Relaxed point defects in HfZrO4 (P-1)

Each is one defect in a periodic cell, named by the atoms that it adds and removes. Nearby atoms may have rearranged, and its site needn't be the most stable one. Unless it was free, the lattice is the bulk crystal's, which may come from another functional.

H in place of one O atom (HHf12O47Zr12, charge -1), loosely relaxed in r2SCAN:
72
Lattice="-6.0074 5.1989 -5.2187 -6.0429 -5.2098 -5.2148 -3.3508 0.0227 10.4947" pbc="T T T"
O -8.529 -0.862 -7.003
Zr -10.264 0.233 -6.71
Hf -7.391 -2.397 -6.291
Hf -7.321 2.803 -6.304
O -9.078 1.776 -6.019
O -10.948 -1.239 -5.319
O -6.279 -3.934 -5.1
O -11.376 1.333 -5.076
O -6.252 1.257 -5.118
O -8.133 -1.734 -4.414
O -8.032 3.416 -4.365
Hf -9.777 2.386 -4.102
Zr -12.047 -0.224 -3.682
Zr -6.916 -0.232 -3.7
O -8.677 0.849 -3.432
O -10.485 -1.383 -2.711
O -5.345 -1.385 -2.685
O -5.302 3.835 -2.715
O -5.822 -3.865 -2.476
O -10.967 1.333 -2.451
O -5.864 1.344 -2.497
O -12.779 -0.89 -1.762
O -7.691 -0.895 -1.81
O -2.518 -0.897 -1.759
O -7.632 4.342 -1.777
Zr -14.506 0.22 -1.462
Zr -9.394 0.214 -1.487
Zr -4.302 0.147 -1.413
Hf -6.511 -2.365 -1.073
Hf -6.465 2.819 -1.085
O -8.219 1.762 -0.812
O -3.073 1.766 -0.801
O -8.217 -3.49 -0.728
O -10.043 -1.282 -0.085
O -5.487 1.386 0.097
O -10.509 1.274 0.161
H -4.068 -0.407 0.448
O -7.233 -1.744 0.822
O -7.238 3.503 0.817
O -12.36 -1.74 0.854
Hf -8.939 -2.823 1.133
Hf -3.794 2.328 1.078
Hf -8.921 2.386 1.116
Zr -5.95 -0.242 1.437
Zr -0.881 -0.216 1.541
Zr -11.168 -0.221 1.562
O -7.749 0.884 1.805
O -7.769 -4.314 1.854
O -12.886 0.887 1.853
O -2.528 0.955 1.885
O -9.589 -1.352 2.539
O -4.437 -1.402 2.53
O -9.57 3.854 2.542
O -4.912 1.334 2.74
O -10.089 -3.844 2.79
O -10.059 1.365 2.772
O -6.751 -0.903 3.428
Zr -8.446 0.215 3.711
Zr -3.351 0.225 3.742
Hf -5.589 -2.379 4.168
Hf -5.561 2.808 4.16
O -7.302 -3.473 4.477
O -7.278 1.733 4.459
O -4.035 -1.268 5.146
O -9.141 -1.273 5.168
O -9.104 3.936 5.155
O -4.502 1.288 5.384
O -6.35 -1.727 6.074
Hf -8.059 -2.811 6.365
Hf -8.035 2.375 6.371
Zr -5.173 -0.206 6.806
O -6.888 0.877 7.087

H in place of one O atom (HHf12O47Zr12, charge -3), loosely relaxed in r2SCAN:
72
Lattice="-6.0074 5.1989 -5.2187 -6.0429 -5.2098 -5.2148 -3.3508 0.0227 10.4947" pbc="T T T"
O -8.529 -0.863 -7.008
Zr -10.275 0.243 -6.706
Hf -7.404 -2.404 -6.294
Hf -7.326 2.799 -6.296
O -9.083 1.777 -6.028
O -10.918 -1.246 -5.324
O -6.273 -3.94 -5.1
O -11.424 1.252 -5.096
O -6.25 1.252 -5.13
O -8.116 -1.752 -4.423
O -8.026 3.404 -4.348
Hf -9.823 -2.867 -4.125
Hf -9.835 2.439 -4.112
Zr -12.042 -0.221 -3.696
Zr -6.937 -0.228 -3.684
O -8.724 0.805 -3.479
O -10.503 -1.367 -2.721
O -5.338 -1.388 -2.694
O -5.287 3.825 -2.716
O -5.801 -3.86 -2.49
O -5.926 1.348 -2.514
O -10.993 1.368 -2.472
O -7.737 -0.898 -1.836
O -2.501 -0.904 -1.752
O -7.589 4.37 -1.75
O -12.781 -0.886 -1.748
Zr -14.502 0.226 -1.463
Zr -9.382 0.215 -1.528
Zr -4.364 0.115 -1.368
Hf -6.445 2.808 -1.083
Hf -6.429 -2.294 -0.983
O -3.047 1.746 -0.782
O -8.212 1.777 -0.82
O -8.228 -3.467 -0.737
O -10.061 -1.28 -0.095
O -5.439 1.466 0.139
O -10.505 1.274 0.156
H -4.063 -0.413 0.502
O -7.276 -1.739 0.832
O -7.232 3.499 0.825
O -12.366 -1.75 0.858
Hf -8.935 -2.823 1.103
Hf -8.915 2.375 1.113
Zr -5.894 -0.259 1.353
Zr -11.166 -0.224 1.554
Zr -0.874 -0.216 1.554
O -12.878 0.886 1.844
O -7.767 0.868 1.789
O -7.776 -4.321 1.856
O -2.524 0.937 1.877
O -9.597 -1.355 2.528
O -9.555 3.842 2.549
O -4.37 -1.373 2.577
O -4.881 1.365 2.75
O -10.093 -3.85 2.79
O -10.071 1.36 2.767
O -6.758 -0.926 3.435
Zr -8.434 0.199 3.689
Zr -3.342 0.24 3.75
Hf -5.579 -2.363 4.165
Hf -5.559 2.806 4.153
O -7.282 1.735 4.444
O -7.295 -3.477 4.48
O -9.14 -1.28 5.157
O -4.031 -1.26 5.17
O -9.102 3.939 5.161
O -4.526 1.281 5.386
O -6.349 -1.732 6.083
Hf -8.072 -2.806 6.376
Hf -8.043 2.357 6.373
Zr -5.185 -0.209 6.833
O -6.911 0.866 7.069

H in place of one O atom (HHf12O47Zr12, charge -2, atomic moments summing to 0.7 μB), loosely relaxed in r2SCAN:
72
Lattice="-6.0074 5.1989 -5.2187 -6.0429 -5.2098 -5.2148 -3.3508 0.0227 10.4947" pbc="T T T"
O -8.527 -0.866 -7.014
Zr -10.262 0.24 -6.709
Hf -7.393 -2.398 -6.294
Hf -7.32 2.807 -6.301
O -9.066 1.765 -6.02
O -10.93 -1.236 -5.323
O -6.27 -3.933 -5.096
O -11.391 1.291 -5.077
O -6.244 1.26 -5.123
O -8.125 -1.731 -4.426
O -8.037 3.423 -4.363
Hf -9.824 -2.873 -4.132
Hf -9.809 2.412 -4.109
Zr -12.042 -0.224 -3.69
Zr -6.922 -0.225 -3.696
O -8.694 0.835 -3.454
O -10.492 -1.371 -2.717
O -5.346 -1.381 -2.69
O -5.293 3.833 -2.718
O -5.803 -3.859 -2.477
O -5.898 1.347 -2.505
O -10.975 1.355 -2.46
O -12.778 -0.887 -1.755
O -7.715 -0.9 -1.828
O -2.503 -0.898 -1.757
O -7.612 4.355 -1.77
Zr -14.5 0.227 -1.461
Zr -9.383 0.221 -1.509
Zr -4.334 0.13 -1.38
Hf -6.45 2.818 -1.088
Hf -6.464 -2.329 -1.034
O -8.212 1.771 -0.815
O -3.051 1.755 -0.784
O -8.208 -3.484 -0.723
O -10.045 -1.276 -0.092
O -5.467 1.451 0.127
O -10.504 1.278 0.158
H -4.07 -0.343 0.513
O -7.242 -1.733 0.82
O -7.24 3.515 0.814
O -12.359 -1.74 0.854
Hf -8.926 -2.818 1.12
Hf -8.918 2.388 1.113
Zr -5.919 -0.232 1.404
Zr -0.875 -0.214 1.547
Zr -11.162 -0.219 1.556
O -12.877 0.892 1.848
O -7.755 0.887 1.798
O -7.764 -4.309 1.861
O -2.511 0.965 1.893
O -4.402 -1.382 2.547
O -9.587 -1.348 2.53
O -9.557 3.855 2.543
O -4.89 1.353 2.749
O -10.084 -3.843 2.791
O -10.061 1.366 2.769
O -6.752 -0.911 3.426
Zr -8.437 0.213 3.699
Zr -3.339 0.239 3.747
Hf -5.581 -2.365 4.165
Hf -5.555 2.812 4.158
O -7.294 -3.471 4.48
O -7.272 1.734 4.456
O -9.137 -1.272 5.16
O -4.033 -1.258 5.155
O -9.101 3.942 5.158
O -4.503 1.293 5.387
O -6.348 -1.721 6.076
Hf -8.061 -2.803 6.372
Hf -8.034 2.367 6.375
Zr -5.177 -0.201 6.823
O -6.894 0.879 7.083

H in place of one O atom (HHf12O47Zr12, atomic moments summing to 0.7 μB), loosely relaxed in r2SCAN:
72
Lattice="-6.0074 5.1989 -5.2187 -6.0429 -5.2098 -5.2148 -3.3508 0.0227 10.4947" pbc="T T T"
O -8.527 -0.853 -7.037
Zr -10.263 0.182 -6.697
Hf -7.371 -2.394 -6.313
Hf -7.349 2.807 -6.31
O -9.082 1.74 -6.047
O -10.927 -1.28 -5.313
O -6.296 -3.927 -5.108
O -11.407 1.274 -5.095
O -6.265 1.269 -5.106
O -8.119 -1.728 -4.416
O -8.097 3.453 -4.404
Hf -9.833 -2.818 -4.108
Hf -9.829 2.387 -4.123
Zr -12.063 -0.224 -3.669
Zr -6.937 -0.205 -3.688
O -8.665 0.877 -3.409
O -10.474 -1.356 -2.703
O -5.347 -1.335 -2.714
O -5.297 3.86 -2.729
O -5.727 -3.838 -2.522
O -10.974 1.36 -2.471
O -5.828 1.366 -2.481
O -12.784 -0.879 -1.766
O -7.649 -0.875 -1.774
O -2.504 -0.86 -1.778
O -7.604 4.342 -1.776
Zr -14.511 0.221 -1.463
Zr -9.384 0.222 -1.476
Zr -4.24 0.229 -1.504
Hf -6.467 -2.378 -1.062
Hf -6.466 2.811 -1.064
O -8.176 -3.473 -0.778
O -8.18 1.75 -0.781
O -3.054 1.763 -0.807
O -10.031 -1.29 -0.087
O -4.899 -1.276 -0.098
O -10.516 1.29 0.139
O -5.361 1.283 0.14
O -12.389 -1.702 0.829
O -7.22 -1.735 0.822
O -7.208 3.462 0.836
Hf -8.943 -2.813 1.12
Hf -8.936 2.385 1.125
Zr -0.894 -0.234 1.514
Zr -11.099 -0.237 1.573
Zr -6.029 -0.22 1.558
O -7.767 0.866 1.824
O -2.607 0.893 1.813
O -7.774 -4.308 1.85
H -12.86 0.921 1.9
O -4.421 -1.356 2.521
O -9.563 3.864 2.538
O -9.523 -1.365 2.572
O -10.087 -3.844 2.777
O -10.079 1.389 2.769
O -4.924 1.36 2.757
O -6.74 -0.885 3.48
Zr -8.49 0.238 3.738
Zr -3.347 0.227 3.732
Hf -5.573 -2.395 4.185
Hf -5.574 2.827 4.172
O -7.28 -3.514 4.545
O -7.278 1.743 4.46
O -4.02 -1.272 5.143
O -9.121 -1.288 5.189
O -9.125 3.939 5.156
O -4.469 1.288 5.372
O -6.326 -1.774 6.12
Hf -8.098 -2.743 6.34
Hf -8.024 2.406 6.346
Zr -5.141 -0.206 6.787
O -6.868 0.888 7.067

H in place of one O atom (HHf24O95Zr24, charge +1), loosely relaxed in r2SCAN:
144
Lattice="4.2067 -10.422 -5.2536 -4.2777 -10.3953 5.2615 -6.9166 -0.0148 -10.4539" pbc="T T T"
Zr -3.616 -10.665 -14.196
O -2.375 -9.068 -13.017
O -4.307 -11.294 -12.266
O -4.316 -6.096 -12.262
Zr -0.941 -10.249 -11.947
Hf -3.168 -12.826 -11.552
Hf -3.138 -7.602 -11.559
O -4.882 -13.889 -11.273
O -4.84 -8.692 -11.275
O -6.722 -16.932 -10.554
O -6.722 -11.707 -10.57
O -1.592 -11.708 -10.584
O -6.703 -6.497 -10.568
O -6.695 -1.296 -10.578
O -2.059 -9.152 -10.362
O -3.911 -12.171 -9.653
O -3.891 -6.954 -9.669
O -3.923 -17.434 -9.599
Hf -5.706 -18.374 -9.394
Hf -5.635 -13.238 -9.369
Hf -5.611 -8.03 -9.372
Hf -0.487 -8.035 -9.395
Hf -5.596 -2.826 -9.373
Zr -2.736 -15.853 -8.937
Zr -7.889 -15.829 -8.918
Zr -7.849 -10.64 -8.93
Zr -2.722 -10.648 -8.939
Zr -7.829 -5.442 -8.925
Zr -2.699 -5.437 -8.95
O -4.473 -14.768 -8.674
O 0.678 -9.551 -8.697
O -4.446 -9.544 -8.66
O -4.419 -4.321 -8.659
O -6.301 -16.959 -7.951
O -6.264 -11.769 -7.952
O -1.134 -11.787 -7.972
O -6.245 -6.567 -7.953
O -1.118 -6.579 -7.98
O -6.207 -1.346 -7.962
O -6.772 -14.253 -7.719
O -1.638 -14.281 -7.737
O -6.753 -9.057 -7.709
O -1.623 -9.067 -7.74
O -6.735 -3.847 -7.719
O 1.691 -11.303 -7.057
O -3.453 -16.491 -7.018
O -8.584 -11.309 -7.031
O -3.436 -11.295 -7.024
O -8.563 -6.117 -6.99
O -3.423 -6.088 -7.031
Zr -0.04 -10.203 -6.768
Zr -5.187 -15.394 -6.744
Zr -5.163 -10.193 -6.747
Zr -5.152 -4.99 -6.745
Hf -2.289 -18.015 -6.322
Hf -7.404 -12.797 -6.308
Hf -2.262 -12.811 -6.321
Hf -7.381 -7.616 -6.289
Hf -2.253 -7.603 -6.324
O -4.022 -19.092 -6.077
O 1.158 -8.686 -6.055
O -9.112 -13.876 -5.995
O -3.987 -13.883 -6.037
O -3.98 -8.671 -6.033
O -3.958 -3.467 -6.038
O -9.072 -8.745 -5.921
O -0.696 -11.698 -5.353
O -0.682 -6.491 -5.354
O -5.849 -16.898 -5.336
O -0.717 -16.904 -5.347
O -5.819 -11.704 -5.329
O -5.835 -6.496 -5.33
O -6.313 -14.335 -5.1
O -1.177 -14.346 -5.12
O -6.298 -9.152 -5.089
O -1.16 -9.137 -5.121
O -6.273 -3.934 -5.1
O -1.149 -3.925 -5.128
O -3.042 -17.374 -4.427
O -3.016 -12.159 -4.421
O 2.113 -12.157 -4.441
O -8.182 -12.069 -4.417
O -3.006 -6.946 -4.424
O 2.135 -6.948 -4.449
O -3 -1.73 -4.447
Hf 0.411 -8.024 -4.152
Hf -4.721 -13.251 -4.14
Hf 0.389 -13.234 -4.15
Hf -4.717 -8.02 -4.132
Hf -4.704 -2.829 -4.129
Zr -1.842 -15.849 -3.714
Zr -6.866 -10.68 -3.703
Zr -1.823 -10.638 -3.714
Zr -1.804 -5.431 -3.713
O -3.572 -14.757 -3.429
O 1.568 -14.743 -3.433
H -8.642 -9.539 -3.368
O -3.56 -9.538 -3.424
O 1.599 -9.525 -3.439
O -3.534 -4.329 -3.425
O -0.257 -16.975 -2.725
O -5.37 -11.775 -2.724
O -0.234 -11.767 -2.736
O -5.358 -6.571 -2.713
O -0.218 -6.562 -2.737
O -0.762 -19.467 -2.499
O -5.874 -14.254 -2.479
O -0.745 -14.262 -2.504
O -5.877 -9.067 -2.486
O -0.719 -9.057 -2.503
O -0.712 -3.85 -2.502
O -2.565 -16.495 -1.793
O -7.692 -11.26 -1.824
O -2.547 -11.287 -1.795
O -2.527 -6.086 -1.796
Zr -4.295 -15.392 -1.502
Zr 0.841 -15.389 -1.532
Zr -4.263 -10.177 -1.497
Zr 0.863 -10.187 -1.524
Zr -4.255 -4.987 -1.503
Zr 0.871 -4.979 -1.519
Hf -1.415 -18.012 -1.089
Hf -6.52 -12.798 -1.063
Hf -1.378 -12.799 -1.089
Hf -1.352 -7.591 -1.086
Hf -1.35 -2.393 -1.093
O -3.098 -13.877 -0.794
O -3.07 -8.672 -0.788
O -3.062 -3.469 -0.792
O -4.95 -11.681 -0.104
O -0.311 -19.54 0.117
O -0.286 -14.346 0.11
O -5.397 -9.121 0.134
O -0.254 -9.127 0.114
O -0.247 -3.924 0.118
O -2.135 -12.133 0.804
O -2.111 -6.932 0.812
Hf -3.853 -13.211 1.1
Hf -3.829 -8.008 1.106
Zr -6.074 -10.619 1.54
O -2.684 -14.715 1.824
O -2.648 -9.501 1.834
O -4.487 -11.753 2.514
Zr -3.388 -10.187 3.727

H in place of one O atom (HHf12O47Zr12, charge +1), loosely relaxed in HSE06:
72
Lattice="-6.0074 5.1989 -5.2187 -6.0429 -5.2098 -5.2148 -3.3508 0.0227 10.4947" pbc="T T T"
O -8.548 -0.86 -7.069
Zr -10.277 0.177 -6.676
Hf -7.389 -2.402 -6.309
Hf -7.36 2.808 -6.311
O -9.084 1.724 -6.052
O -10.935 -1.282 -5.307
O -6.289 -3.926 -5.104
O -11.39 1.27 -5.08
O -6.246 1.27 -5.108
O -8.124 -1.716 -4.435
O -8.106 3.458 -4.422
Hf -9.831 -2.821 -4.108
Hf -9.829 2.395 -4.121
Zr -12.062 -0.225 -3.654
Zr -6.941 -0.201 -3.689
O -8.656 0.887 -3.404
O -10.478 -1.355 -2.694
O -5.359 -1.325 -2.725
O -5.303 3.877 -2.726
O -5.7 -3.841 -2.524
O -5.818 1.374 -2.484
O -10.953 1.356 -2.449
O -12.792 -0.898 -1.771
O -7.657 -0.886 -1.792
O -2.513 -0.865 -1.793
O -7.619 4.325 -1.799
Zr -14.509 0.216 -1.462
Zr -9.369 0.226 -1.493
Zr -4.24 0.229 -1.511
Hf -6.467 -2.378 -1.066
Hf -6.47 2.813 -1.06
O -8.163 -3.493 -0.764
O -8.181 1.736 -0.765
O -3.056 1.755 -0.8
O -10.025 -1.284 -0.073
O -4.908 -1.276 -0.107
O -5.357 1.28 0.144
O -10.497 1.264 0.171
O -12.377 -1.657 0.839
O -7.221 -1.723 0.811
O -7.216 3.484 0.818
Hf -8.919 -2.832 1.115
Hf -8.924 2.4 1.123
Zr -0.908 -0.232 1.513
Zr -11.075 -0.257 1.557
Zr -6.03 -0.218 1.551
O -2.6 0.9 1.824
O -7.754 -4.3 1.874
H -12.846 0.893 1.89
O -7.75 0.892 1.858
O -9.581 -1.353 2.535
O -4.455 -1.348 2.513
O -9.573 3.854 2.536
O -10.074 -3.843 2.78
O -10.071 1.352 2.771
O -4.917 1.357 2.763
O -6.768 -0.9 3.471
Zr -3.344 0.223 3.724
Zr -8.459 0.252 3.753
Hf -5.587 -2.398 4.19
Hf -5.561 2.829 4.17
O -7.267 1.745 4.483
O -7.276 -3.526 4.562
O -4.036 -1.276 5.138
O -9.138 -1.278 5.162
O -9.139 3.942 5.157
O -4.455 1.287 5.375
O -6.331 -1.772 6.12
Hf -8.113 -2.721 6.326
Hf -8.034 2.415 6.358
Zr -5.143 -0.204 6.793
O -6.858 0.909 7.072

H in place of one O atom (HHf12O47Zr12, charge -1), relaxed in HSE06:
72
Lattice="-6.0074 5.1989 -5.2187 -6.0429 -5.2098 -5.2148 -3.3508 0.0227 10.4947" pbc="T T T"
O -8.581 -0.837 -7.113
Zr -10.297 0.205 -6.78
Hf -7.383 -2.391 -6.333
Hf -7.372 2.803 -6.289
O -9.043 1.69 -5.949
O -10.953 -1.261 -5.32
O -6.392 -3.878 -5.18
O -6.248 1.24 -5.098
O -11.4 1.297 -5.067
O -8.154 -1.689 -4.47
O -8.081 3.485 -4.415
Hf -9.827 -2.822 -4.127
Hf -9.78 2.38 -4.118
Zr -6.916 -0.251 -3.692
Zr -12.058 -0.213 -3.668
O -8.625 0.89 -3.363
O -10.481 -1.358 -2.709
O -5.369 -1.37 -2.719
O -5.335 3.75 -2.677
O -5.845 -3.829 -2.46
O -5.832 1.306 -2.471
O -10.94 1.351 -2.449
O -12.778 -0.891 -1.752
O -7.68 -0.918 -1.796
O -2.526 -0.895 -1.813
O -7.607 4.324 -1.786
Zr -9.37 0.219 -1.49
Zr -4.242 0.209 -1.52
Zr -14.501 0.217 -1.412
Hf -6.462 2.807 -1.061
Hf -6.459 -2.378 -1.048
O -3.078 1.764 -0.828
O -8.175 -3.482 -0.741
O -8.181 1.72 -0.748
O -10.058 -1.275 -0.084
O -4.905 -1.27 -0.096
O -5.359 1.278 0.142
O -10.511 1.289 0.171
O -12.363 -1.758 0.832
O -7.246 -1.703 0.821
O -7.216 3.479 0.833
Hf -8.945 -2.832 1.123
Hf -8.929 2.394 1.136
Zr -11.185 -0.214 1.539
Zr -0.77 -0.188 1.508
Zr -6.028 -0.221 1.552
O -7.744 0.894 1.848
O -2.579 0.934 1.822
O -7.754 -4.292 1.884
H -12.654 1.3 2.124
O -9.623 -1.335 2.516
O -4.447 -1.344 2.517
O -9.569 3.862 2.538
O -4.917 1.351 2.749
O -10.078 -3.836 2.757
O -10.047 1.361 2.78
O -6.775 -0.899 3.438
Zr -8.488 0.224 3.748
Zr -3.304 0.229 3.696
Hf -5.573 -2.367 4.184
Hf -5.569 2.808 4.165
O -7.263 -3.481 4.505
O -7.273 1.71 4.467
O -9.15 -1.284 5.143
O -3.998 -1.271 5.13
O -9.122 3.877 5.143
O -4.456 1.277 5.36
O -6.322 -1.726 6.054
Hf -8.069 -2.89 6.342
Hf -8.041 2.374 6.357
Zr -5.136 -0.226 6.776
O -6.864 0.88 7.073

H in place of one O atom (HHf12O47Zr12, atomic moments summing to 0.7 μB), loosely relaxed in HSE06:
72
Lattice="-6.0074 5.1989 -5.2187 -6.0429 -5.2098 -5.2148 -3.3508 0.0227 10.4947" pbc="T T T"
O -8.529 -0.846 -7.009
Zr -10.267 0.18 -6.689
Hf -7.374 -2.391 -6.313
Hf -7.353 2.807 -6.314
O -9.083 1.729 -6.041
O -10.934 -1.28 -5.317
O -6.284 -3.929 -5.102
O -11.394 1.27 -5.087
O -6.264 1.259 -5.107
O -8.12 -1.722 -4.42
O -8.105 3.463 -4.416
Hf -9.829 -2.819 -4.108
Hf -9.826 2.388 -4.124
Zr -12.074 -0.223 -3.665
Zr -6.942 -0.204 -3.68
O -8.658 0.887 -3.398
O -10.489 -1.349 -2.711
O -5.36 -1.333 -2.712
O -5.304 3.866 -2.735
O -5.712 -3.84 -2.524
O -10.962 1.355 -2.47
O -5.818 1.362 -2.474
O -12.803 -0.891 -1.785
O -7.66 -0.889 -1.785
O -2.513 -0.872 -1.796
O -7.614 4.326 -1.797
Zr -14.513 0.225 -1.47
Zr -9.384 0.22 -1.479
Zr -4.236 0.229 -1.506
Hf -6.47 -2.378 -1.056
Hf -6.467 2.809 -1.062
O -8.166 -3.488 -0.761
O -8.163 1.724 -0.769
O -3.05 1.752 -0.797
O -10.036 -1.292 -0.101
O -4.908 -1.276 -0.102
O -10.488 1.306 0.121
O -5.35 1.282 0.147
O -12.406 -1.725 0.796
O -7.224 -1.72 0.812
O -7.218 3.483 0.813
Hf -8.954 -2.798 1.124
Hf -8.933 2.382 1.117
Zr -0.9 -0.238 1.511
Zr -11.132 -0.228 1.585
Zr -6.028 -0.222 1.56
O -7.742 0.886 1.843
O -2.593 0.902 1.827
O -7.765 -4.284 1.869
H -12.843 0.935 1.926
O -4.435 -1.351 2.514
O -9.571 3.871 2.526
O -9.506 -1.365 2.6
O -10.087 -3.848 2.778
O -10.039 1.4 2.782
O -4.907 1.352 2.761
O -6.747 -0.895 3.465
Zr -8.489 0.23 3.731
Zr -3.341 0.23 3.733
Hf -5.572 -2.398 4.187
Hf -5.583 2.826 4.174
O -7.279 1.72 4.461
O -7.271 -3.528 4.565
O -4.028 -1.266 5.136
O -9.146 3.942 5.144
O -9.131 -1.283 5.191
O -4.458 1.286 5.378
O -6.334 -1.761 6.106
Hf -8.103 -2.733 6.335
Hf -8.023 2.399 6.333
Zr -5.141 -0.204 6.785
O -6.867 0.889 7.078

H in place of one O atom (HHf12O47Zr12, charge -3), loosely relaxed in HSE06:
72
Lattice="-6.0074 5.1989 -5.2187 -6.0429 -5.2098 -5.2148 -3.3508 0.0227 10.4947" pbc="T T T"
O -8.561 -0.834 -7.097
Zr -10.298 0.222 -6.832
Hf -7.361 -2.386 -6.351
Hf -7.368 2.816 -6.306
O -9.036 1.699 -5.96
O -10.967 -1.251 -5.324
O -6.419 -3.872 -5.189
O -11.402 1.308 -5.089
O -6.277 1.251 -5.1
O -8.174 -1.676 -4.467
O -8.089 3.493 -4.417
Hf -9.838 -2.803 -4.134
Hf -9.776 2.387 -4.134
Zr -12.077 -0.192 -3.686
Zr -6.918 -0.247 -3.694
O -8.633 0.9 -3.369
O -5.375 -1.361 -2.694
O -10.497 -1.333 -2.727
O -5.328 3.751 -2.683
O -5.91 -3.811 -2.469
O -5.842 1.309 -2.466
O -10.964 1.366 -2.472
O -12.786 -0.865 -1.776
O -7.692 -0.908 -1.8
O -2.535 -0.881 -1.81
O -7.613 4.334 -1.785
Zr -9.393 0.233 -1.49
Zr -4.255 0.221 -1.517
Zr -14.513 0.235 -1.422
Hf -6.462 2.819 -1.067
Hf -6.481 -2.365 -1.035
O -8.169 1.73 -0.768
O -3.094 1.776 -0.839
O -8.188 -3.487 -0.741
O -10.004 -1.288 -0.123
O -4.908 -1.258 -0.09
O -10.481 1.282 0.126
O -5.369 1.284 0.143
O -12.422 -1.729 0.788
O -7.252 -1.686 0.822
O -7.224 3.486 0.827
Hf -9.012 -2.803 1.14
Hf -8.951 2.401 1.117
Zr -0.758 -0.171 1.506
Zr -11.019 -0.313 1.627
Zr -6.041 -0.223 1.579
O -7.776 0.889 1.823
O -2.598 0.945 1.816
O -7.773 -4.286 1.873
H -12.729 1.224 2.101
O -4.423 -1.343 2.512
O -9.566 3.886 2.522
O -9.334 -1.403 2.669
O -10.106 1.44 2.73
O -4.925 1.376 2.744
O -10.102 -3.891 2.762
O -6.706 -0.845 3.472
Zr -8.549 0.228 3.716
Zr -3.316 0.25 3.689
Hf -5.58 -2.369 4.19
Hf -5.601 2.831 4.177
O -7.282 1.739 4.448
O -7.277 -3.468 4.511
O -4.001 -1.262 5.127
O -9.143 3.892 5.116
O -9.16 -1.274 5.21
O -4.496 1.276 5.355
O -6.31 -1.762 6.086
Hf -8.099 -2.891 6.349
Hf -8.023 2.387 6.319
Zr -5.148 -0.223 6.77
O -6.887 0.867 7.062

H in place of one O atom (HHf12O47Zr12, charge -2, atomic moments summing to 0.7 μB), loosely relaxed in HSE06:
72
Lattice="-6.0074 5.1989 -5.2187 -6.0429 -5.2098 -5.2148 -3.3508 0.0227 10.4947" pbc="T T T"
O -8.543 -0.81 -7.045
Zr -10.287 0.198 -6.792
Hf -7.376 -2.38 -6.344
Hf -7.372 2.806 -6.297
O -9.048 1.699 -5.959
O -10.958 -1.261 -5.316
O -6.432 -3.862 -5.19
O -6.255 1.236 -5.096
O -11.397 1.293 -5.077
O -8.152 -1.695 -4.452
O -8.082 3.479 -4.413
Hf -9.827 -2.818 -4.126
Hf -9.776 2.379 -4.122
Zr -12.069 -0.21 -3.672
Zr -6.915 -0.248 -3.688
O -8.629 0.887 -3.363
O -10.487 -1.352 -2.716
O -5.373 -1.373 -2.709
O -5.314 3.753 -2.673
O -5.86 -3.829 -2.459
O -5.833 1.309 -2.465
O -10.948 1.351 -2.466
O -12.779 -0.88 -1.756
O -7.678 -0.914 -1.787
O -2.527 -0.886 -1.81
O -7.599 4.329 -1.781
Zr -9.381 0.218 -1.48
Zr -4.245 0.212 -1.52
Zr -14.508 0.221 -1.396
Hf -6.46 2.809 -1.06
Hf -6.46 -2.378 -1.041
O -8.168 1.714 -0.753
O -3.092 1.778 -0.84
O -8.174 -3.482 -0.74
O -10.049 -1.294 -0.104
O -4.903 -1.266 -0.095
O -10.506 1.316 0.118
O -5.359 1.276 0.145
O -12.382 -1.784 0.812
O -7.237 -1.71 0.832
O -7.217 3.471 0.836
Hf -8.958 -2.824 1.132
Hf -8.939 2.38 1.129
Zr -0.752 -0.178 1.499
Zr -11.159 -0.205 1.567
Zr -6.028 -0.222 1.564
O -7.744 0.884 1.842
O -2.584 0.937 1.822
O -7.759 -4.29 1.877
H -12.705 1.25 2.108
O -4.433 -1.346 2.514
O -9.576 3.864 2.528
O -9.525 -1.36 2.578
O -10.091 -3.848 2.75
O -4.915 1.353 2.75
O -10.031 1.389 2.792
O -6.743 -0.87 3.456
Zr -8.502 0.213 3.745
Zr -3.302 0.233 3.696
Hf -5.567 -2.372 4.184
Hf -5.582 2.811 4.171
O -7.28 -3.45 4.482
O -7.283 1.711 4.45
O -3.993 -1.264 5.128
O -9.141 3.865 5.128
O -9.15 -1.28 5.173
O -4.46 1.273 5.36
O -6.31 -1.751 6.07
Hf -8.083 -2.906 6.331
Hf -8.029 2.379 6.339
Zr -5.138 -0.228 6.768
O -6.881 0.858 7.06
